Relaxed crystal structures

AgC2Sb (Immm), relaxed in r2SCAN+rVV10:
{"group": "Immm", "cell": {"a": 2.666, "b": 4.227, "c": 23.758}, "sites": [["Ag", "4i", 0, 0, 0.218], ["C", "4g", 0, 0.1676, 0], ["C", "4h", 0, 0.1678, 0.5], ["Sb", "4i", 0, 0, 0.3483]]}

AgC2Sb (P-1), relaxed in r2SCAN+rVV10:
{"group": "P-1", "cell": {"a": 4.258, "b": 7.368, "c": 38.934, "alpha": 90.36, "beta": 94.18, "gamma": 90}, "sites": [["Ag", "1a", 0, 0, 0], ["Ag", "1c", 0, 0.5, 0], ["Ag", "2i", 0.4998, 0.2488, -0.0003], ["Ag", "2i", 0.5374, 0.0022, 0.0563], ["Ag", "2i", 0.0364, 0.2534, 0.0548], ["Ag", "2i", 0.5369, 0.5004, 0.0555], ["Ag", "2i", 0.0369, 0.7486, 0.0556], ["Ag", "2i", 0.074, 0.5017, 0.1113], ["Ag", "2i", 0.5752, 0.2682, 0.1133], ["Ag", "2i", 0.5748, 0.7364, 0.1125], ["Sb", "2i", 0.0747, 0.0047, 0.1125], ["Sb", "2i", 0.1178, 0.3261, 0.1788], ["Sb", "2i", 0.621, 0.8158, 0.1835], ["Sb", "2i", 0.1471, 0.6509, 0.2227], ["Sb", "2i", 0.6451, 0.1594, 0.2198], ["Sb", "2i", 0.186, -0.0074, 0.2812], ["Sb", "2i", 0.6871, 0.4919, 0.2828], ["Sb", "2i", 0.2134, 0.3247, 0.3222], ["Sb", "2i", 0.713, 0.8292, 0.3216], ["C", "2i", -0.0587, -0.0033, 0.4138], ["C", "2i", -0.0587, 0.33, 0.4138], ["C", "2i", -0.0586, 0.6633, 0.4138], ["C", "2i", 0.6081, -0.0033, 0.4139], ["C", "2i", 0.6081, 0.33, 0.4139], ["C", "2i", 0.608, 0.6633, 0.4138], ["C", "2i", 0.4414, 0.1633, 0.4139], ["C", "2i", 0.4413, 0.4967, 0.4138], ["C", "2i", 0.4413, 0.83, 0.4138], ["C", "2i", 0.108, 0.1633, 0.4139], ["C", "2i", 0.1081, 0.4967, 0.4138], ["C", "2i", 0.1081, 0.83, 0.4138], ["C", "2i", 0.3334, 0, 0.5], ["C", "2i", 0.3334, 0.3333, 0.5], ["C", "2i", 0.3334, 0.6667, 0.5], ["C", "2i", 0.1666, 0.1667, 0.5], ["C", "2i", 0.1666, 0.5, 0.5], ["C", "2i", 0.1666, 0.8333, 0.5]]}

AgC2Sb (P-1), relaxed in r2SCAN+rVV10:
{"group": "P-1", "cell": {"a": 4.276, "b": 4.882, "c": 64.498, "alpha": 87.69, "beta": 91.86, "gamma": 90}, "sites": [["Ag", "2i", 0.2561, 0.049, 0.0125], ["Ag", "2i", 0.7562, 0.4425, 0.0128], ["Ag", "2i", 0.2686, 0.5406, 0.0379], ["Ag", "2i", 0.7686, 0.9339, 0.038], ["Ag", "2i", 0.281, 0.0337, 0.0633], ["Ag", "2i", 0.7811, 0.4256, 0.0636], ["Ag", "2i", 0.2935, 0.5223, 0.0888], ["Ag", "2i", 0.7933, 0.914, 0.0885], ["Ag", "2i", 0.3057, 0.0137, 0.1137], ["Ag", "2i", 0.8064, 0.4128, 0.1151], ["Sb", "2i", 0.3219, 0.5863, 0.1465], ["Sb", "2i", 0.8231, 1.0005, 0.1492], ["Sb", "2i", 0.3469, 0.498, 0.1975], ["Sb", "2i", 0.8472, 0.0952, 0.1981], ["Sb", "2i", 0.3695, 0.572, 0.2435], ["Sb", "2i", 0.8698, 0.969, 0.2441], ["Sb", "2i", 0.3951, 0.4398, 0.2953], ["Sb", "2i", 0.8951, 0.037, 0.2954], ["Sb", "2i", 0.4168, 0.5165, 0.3398], ["Sb", "2i", 0.9169, -0.0887, 0.3399], ["C", "2i", 0.2844, 0.0572, 0.3962], ["C", "2i", 0.2844, 0.5571, 0.3963], ["C", "2i", 0.6172, 0.0572, 0.3962], ["C", "2i", 0.6173, 0.5571, 0.3963], ["C", "2i", 0.1172, 0.3072, 0.3962], ["C", "2i", 0.1173, 0.8071, 0.3963], ["C", "2i", 0.7844, 0.3072, 0.3962], ["C", "2i", 0.7844, 0.8071, 0.3963], ["C", "2i", -0.0265, 0.0286, 0.4481], ["C", "2i", -0.0265, 0.5286, 0.4481], ["C", "2i", 0.6407, 0.0286, 0.4481], ["C", "2i", 0.6407, 0.5286, 0.4481], ["C", "2i", 0.4735, 0.2786, 0.4481], ["C", "2i", 0.4735, 0.7786, 0.4481], ["C", "2i", 0.1407, 0.2786, 0.4481], ["C", "2i", 0.1407, 0.7786, 0.4481], ["C", "2i", 0.3336, 0, 0.5], ["C", "2i", 0.3336, 0.5, 0.5], ["C", "2i", 0.1664, 0.25, 0.5], ["C", "2i", 0.1664, 0.75, 0.5]]}

AgC2Sb (C2/m), relaxed in r2SCAN+rVV10:
{"group": "C2/m", "cell": {"a": 12.352, "b": 4.259, "c": 49.986, "beta": 92.8}, "sites": [["Ag", "4i", 0.0872, 0, 0.0196], ["Ag", "4i", 0.4206, 0, 0.0196], ["Ag", "4i", 0.7539, 0, 0.0196], ["Ag", "4i", 0.2616, 0, 0.0588], ["Ag", "4i", 0.5944, 0, 0.0589], ["Ag", "4i", 0.9288, 0, 0.0589], ["Ag", "4i", 0.1029, 0, 0.0986], ["Ag", "4i", 0.436, 0, 0.0986], ["Ag", "4i", 0.7693, 0, 0.0977], ["Ag", "4i", 0.2778, 0, 0.141], ["Sb", "4i", 0.6252, 0, 0.1436], ["Sb", "4i", 0.9315, 0, 0.1436], ["Sb", "4i", 0.2903, 0, 0.2043], ["Sb", "4i", 0.622, 0, 0.2048], ["Sb", "4i", 0.9588, 0, 0.2048], ["Sb", "4i", 0.3019, 0, 0.2633], ["Sb", "4i", 0.6367, 0, 0.2673], ["Sb", "4i", 0.9688, 0, 0.2673], ["Sb", "4i", 0.6429, 0, 0.3262], ["Sb", "4i", 0.9857, 0, 0.3262], ["C", "8j", 0.13, 0.3332, 0.3986], ["C", "8j", 0.3299, 0.3332, 0.3983], ["C", "8j", 0.53, 0.3332, 0.3986], ["C", "8j", 0.7299, 0.3332, 0.3984], ["C", "8j", 0.9299, 0.3332, 0.3984], ["C", "8j", 0.0433, 0.3332, 0.4662], ["C", "8j", 0.2433, 0.3332, 0.4662], ["C", "8j", 0.4433, 0.3332, 0.4662], ["C", "8j", 0.6433, 0.3332, 0.4662], ["C", "8j", 0.8433, 0.3332, 0.4662]]}

AgC2Sb (P21/m), relaxed in r2SCAN+rVV10:
{"group": "P2_1/m", "cell": {"a": 6.211, "b": 4.232, "c": 7.008, "beta": 96.54}, "sites": [["Sb", "2e", 0.3584, 0.25, -0.0784], ["C", "2e", 0.194, 0.25, 0.1642], ["C", "2e", 0.1004, 0.25, 0.3123], ["Ag", "2e", 0.0057, 0.25, 0.6271]]}

AgC2Sb (P1), relaxed in r2SCAN+rVV10:
{"group": "P1", "cell": {"a": 4.256, "b": 7.375, "c": 38.278, "alpha": 89.78, "beta": 88.41, "gamma": 90}, "sites": [["Sb", "1a", 0, 0.005, -0.0065], ["Sb", "1a", -0.0001, 0.5066, -0.0059], ["Ag", "1a", 0.4988, 0.2555, -0.0026], ["Ag", "1a", 0.4995, 0.7561, -0.0032], ["Ag", "1a", 0.4844, 0.0042, 0.0561], ["Ag", "1a", -0.0154, 0.2541, 0.0545], ["Ag", "1a", 0.4843, 0.5054, 0.0562], ["Ag", "1a", -0.0152, 0.7553, 0.0547], ["Ag", "1a", -0.0294, 0.0034, 0.1112], ["Ag", "1a", 0.4704, 0.2532, 0.1121], ["Ag", "1a", -0.0294, 0.5039, 0.1111], ["Ag", "1a", 0.4702, 0.7543, 0.1128], ["Ag", "1a", 0.4563, 0.0069, 0.1688], ["Ag", "1a", -0.0435, 0.2522, 0.1677], ["Ag", "1a", 0.4564, 0.4988, 0.1683], ["Ag", "1a", -0.0435, 0.7529, 0.1679], ["Ag", "1a", -0.0577, -0.002, 0.2247], ["Ag", "1a", 0.4421, 0.2532, 0.2257], ["Ag", "1a", -0.0576, 0.5046, 0.2243], ["Ag", "1a", 0.4429, 0.7508, 0.2223], ["Sb", "1a", -0.0725, 0.253, 0.2843], ["Sb", "1a", 0.4254, 0.7566, 0.2931], ["Sb", "1a", -0.0841, 0.5806, 0.3314], ["Sb", "1a", 0.4161, 0.095, 0.33], ["Sb", "1a", -0.0983, 0.92, 0.3877], ["Sb", "1a", 0.4009, 0.4213, 0.3912], ["Sb", "1a", -0.1089, 0.2495, 0.4306], ["Sb", "1a", 0.3912, 0.7563, 0.4301], ["Sb", "1a", -0.124, 0.5852, 0.4907], ["Sb", "1a", 0.3758, 0.0853, 0.4916], ["Sb", "1a", -0.1341, 0.9166, 0.5315], ["Sb", "1a", 0.3659, 0.4184, 0.5314], ["Sb", "1a", -0.1495, 0.2497, 0.5931], ["Sb", "1a", 0.3505, 0.7496, 0.5932], ["Sb", "1a", -0.1596, 0.5821, 0.6336], ["Sb", "1a", 0.3404, 0.0819, 0.6336], ["C", "1a", 0.1509, 0.2474, 0.7265], ["C", "1a", 0.151, 0.5807, 0.7265], ["C", "1a", 0.1509, 0.914, 0.7265], ["C", "1a", 0.4843, 0.2474, 0.7265], ["C", "1a", 0.4843, 0.5807, 0.7265], ["C", "1a", 0.4843, 0.914, 0.7265], ["C", "1a", -0.0157, 0.0807, 0.7265], ["C", "1a", -0.0157, 0.414, 0.7265], ["C", "1a", -0.0157, 0.7474, 0.7265], ["C", "1a", 0.651, 0.0807, 0.7265], ["C", "1a", 0.6509, 0.414, 0.7265], ["C", "1a", 0.6509, 0.7474, 0.7265], ["C", "1a", -0.2049, 0.2457, 0.8139], ["C", "1a", -0.2049, 0.579, 0.8139], ["C", "1a", -0.2049, 0.9124, 0.8139], ["C", "1a", 0.4618, 0.2457, 0.8139], ["C", "1a", 0.4618, 0.579, 0.8139], ["C", "1a", 0.4618, 0.9124, 0.8139], ["C", "1a", -0.0382, 0.079, 0.8139], ["C", "1a", -0.0382, 0.4124, 0.8139], ["C", "1a", -0.0382, 0.7457, 0.8139], ["C", "1a", 0.2951, 0.079, 0.8139], ["C", "1a", 0.2951, 0.4124, 0.8139], ["C", "1a", 0.2951, 0.7457, 0.8139], ["C", "1a", 0.4401, 0.244, 0.9013], ["C", "1a", 0.4402, 0.5773, 0.9012], ["C", "1a", 0.4402, 0.9107, 0.9012], ["C", "1a", 0.6068, 0.4107, 0.9013], ["C", "1a", 0.6069, 0.744, 0.9013], ["C", "1a", 0.6068, 1.0773, 0.9012], ["C", "1a", 0.1067, 0.244, 0.9012], ["C", "1a", 0.107, 0.5774, 0.9012], ["C", "1a", 0.1069, 0.9106, 0.9011], ["C", "1a", 0.9401, 0.0774, 0.9011], ["C", "1a", 0.9402, 0.4106, 0.9012], ["C", "1a", 0.9404, 0.744, 0.9011]]}

AgC2Sb (Cc), relaxed in r2SCAN+rVV10:
{"group": "Cc", "cell": {"a": 51.914, "b": 4.264, "c": 7.374, "beta": 97.45}, "sites": [["Ag", "4a", 0, 0.0008, 0], ["Ag", "4a", 0.0033, 0.4965, 0.2539], ["Ag", "4a", 0.0435, 0.0072, 0.787], ["Ag", "4a", 0.4175, 0.0003, 0.176], ["Ag", "4a", 0.4584, 0.4998, 0.2128], ["Ag", "4a", 0.4611, -0.0003, 0.4656], ["C", "4a", 0.2782, 0.0834, 0.3712], ["C", "4a", 0.2782, 0.0834, 0.7045], ["C", "4a", 0.2782, 0.0834, 1.0378], ["C", "4a", 0.2782, 0.4166, 0.3712], ["C", "4a", 0.2782, 0.4166, 0.7045], ["C", "4a", 0.2782, 0.4166, 1.0378], ["C", "4a", 0.3438, 0.0834, 0.2644], ["C", "4a", 0.3439, 0.0835, 0.5977], ["C", "4a", 0.3438, 0.0834, 0.931], ["C", "4a", 0.3438, 0.4165, 0.931], ["C", "4a", 0.3438, 0.4165, 0.2642], ["C", "4a", 0.3438, 0.4168, 0.5976], ["Sb", "4a", 0.0491, 0.4975, 0.0431], ["Sb", "4a", 0.1022, 0.2463, 0.3737], ["Sb", "4a", 0.1325, 0.2548, 0.7338], ["Sb", "4a", 0.1786, 0.2511, 0.1136], ["Sb", "4a", 0.2088, 0.2496, 0.474], ["Sb", "4a", 0.4131, 0.4998, 0.4222]]}
